Relaxed surfaces of Be3OCo (P-4m2)

Miller indices refer to the conventional cell with roughly a = 2.6 Å, c = 88.9 Å. A slab's termination, or an adsorbate's site, needn't be the most stable one. Unless it was free, the lattice is the bulk crystal's, which may come from another functional.

A (001) slab (48 Be, 16 Co and 16 O atoms), relaxed in r2SCAN with the first 72 atoms held:
80
Lattice="2.6404 0 0 0 2.6404 0 0 0 101.8528" pbc="T T F"
Co 1.32 1.32 11.809
Be 0 0 12.987
Be 1.32 1.32 14.247
Co 0 0 15.424
Be 1.32 1.32 16.601
Be 0 0 17.861
Co 1.32 1.32 19.039
Be 0 0 20.216
Be 1.32 1.32 21.481
Co 0 0 22.652
Be 1.32 1.32 23.848
Be 0 0 25.088
Co 1.32 1.32 26.259
Be 0 0 27.536
Co 1.32 1.32 28.813
Be 0 0 29.985
Be 1.32 1.32 31.224
Co 0 0 32.42
Be 1.32 1.32 33.591
Be 0 0 34.857
Co 1.32 1.32 36.034
Be 0 0 37.211
Be 1.32 1.32 38.471
Co 0 0 39.648
Be 1.32 1.32 40.825
Be 0 0 42.086
Co 1.32 1.32 43.263
Be 0 0 44.439
Be 1.32 1.32 45.701
Co 0 0 46.876
Be 1.32 1.32 48.062
Be 0 0 49.324
Co 1.32 1.32 50.516
Be 0 0 51.688
Be 1.32 1.32 52.911
Co 0 0 54.17
Be 1.32 1.32 55.163
Be 0 0 56.634
O 0 1.32 57.653
Be 1.32 1.32 58.615
O 1.32 0 59.576
Be 0 0 60.538
O 0 1.32 61.5
Be 1.32 1.32 62.462
O 1.32 0 63.424
Be 0 0 64.386
O 0 1.32 65.349
Be 1.32 1.32 66.311
O 1.32 0 67.273
Be 0 0 68.235
O 0 1.32 69.197
Be 1.32 1.32 70.159
O 1.32 0 71.121
Be 0 0 72.083
O 0 1.32 73.045
Be 1.32 1.32 74.008
O 1.32 0 74.97
Be 0 0 75.932
O 0 1.32 76.894
Be 1.32 1.32 77.856
O 1.32 0 78.818
Be 0 0 79.78
O 0 1.32 80.742
Be 1.32 1.32 81.704
O 1.32 0 82.666
Be 0 0 83.628
O 0 1.32 84.59
Be 1.32 1.32 85.552
O 1.32 0 86.514
Be 0 0 87.532
Be 1.32 1.32 89.004
Co 0 0 89.996
Be 1.32 1.32 7.11
Co 0 0 8.167
Be 1.32 1.32 9.387
Be 0 0 10.617
Be 1.32 1.32 91.253
Be 0 0 92.45
Co 1.32 1.32 93.652
Be 0 0 94.719

A (001) slab (48 Be, 16 Co and 16 O atoms), relaxed in r2SCAN with the first 72 atoms held:
80
Lattice="2.6404 0 0 0 2.6404 0 0 0 101.8486" pbc="T T F"
Co 1.32 1.32 11.788
Be 0 0 13.065
Co 1.32 1.32 14.342
Be 0 0 15.513
Be 1.32 1.32 16.753
Co 0 0 17.949
Be 1.32 1.32 19.12
Be 0 0 20.385
Co 1.32 1.32 21.562
Be 0 0 22.74
Be 1.32 1.32 24
Co 0 0 25.177
Be 1.32 1.32 26.354
Be 0 0 27.614
Co 1.32 1.32 28.792
Be 0 0 29.967
Be 1.32 1.32 31.23
Co 0 0 32.405
Be 1.32 1.32 33.591
Be 0 0 34.852
Co 1.32 1.32 36.045
Be 0 0 37.217
Be 1.32 1.32 38.44
Co 0 0 39.699
Be 1.32 1.32 40.691
Be 0 0 42.163
O 0 1.32 43.181
Be 1.32 1.32 44.144
O 1.32 0 45.105
Be 0 0 46.067
O 0 1.32 47.029
Be 1.32 1.32 47.991
O 1.32 0 48.953
Be 0 0 49.915
O 0 1.32 50.877
Be 1.32 1.32 51.839
O 1.32 0 52.801
Be 0 0 53.763
O 0 1.32 54.726
Be 1.32 1.32 55.688
O 1.32 0 56.65
Be 0 0 57.612
O 0 1.32 58.574
Be 1.32 1.32 59.536
O 1.32 0 60.498
Be 0 0 61.46
O 0 1.32 62.423
Be 1.32 1.32 63.385
O 1.32 0 64.347
Be 0 0 65.309
O 0 1.32 66.271
Be 1.32 1.32 67.233
O 1.32 0 68.195
Be 0 0 69.157
O 0 1.32 70.119
Be 1.32 1.32 71.08
O 1.32 0 72.042
Be 0 0 73.061
Be 1.32 1.32 74.532
Co 0 0 75.525
Be 1.32 1.32 76.784
Be 0 0 78.007
Co 1.32 1.32 79.179
Be 0 0 80.371
Be 1.32 1.32 81.633
Co 0 0 82.819
Be 1.32 1.32 83.994
Be 0 0 85.257
Co 1.32 1.32 86.432
Be 0 0 87.61
Be 1.32 1.32 88.87
Co 0 0 90.047
Be 1.32 1.32 7.106
Co 0 0 8.156
Be 1.32 1.32 9.389
Be 0 0 10.599
Be 1.32 1.32 91.237
Be 0 0 92.469
Co 1.32 1.32 93.687
Be 0 0 94.744
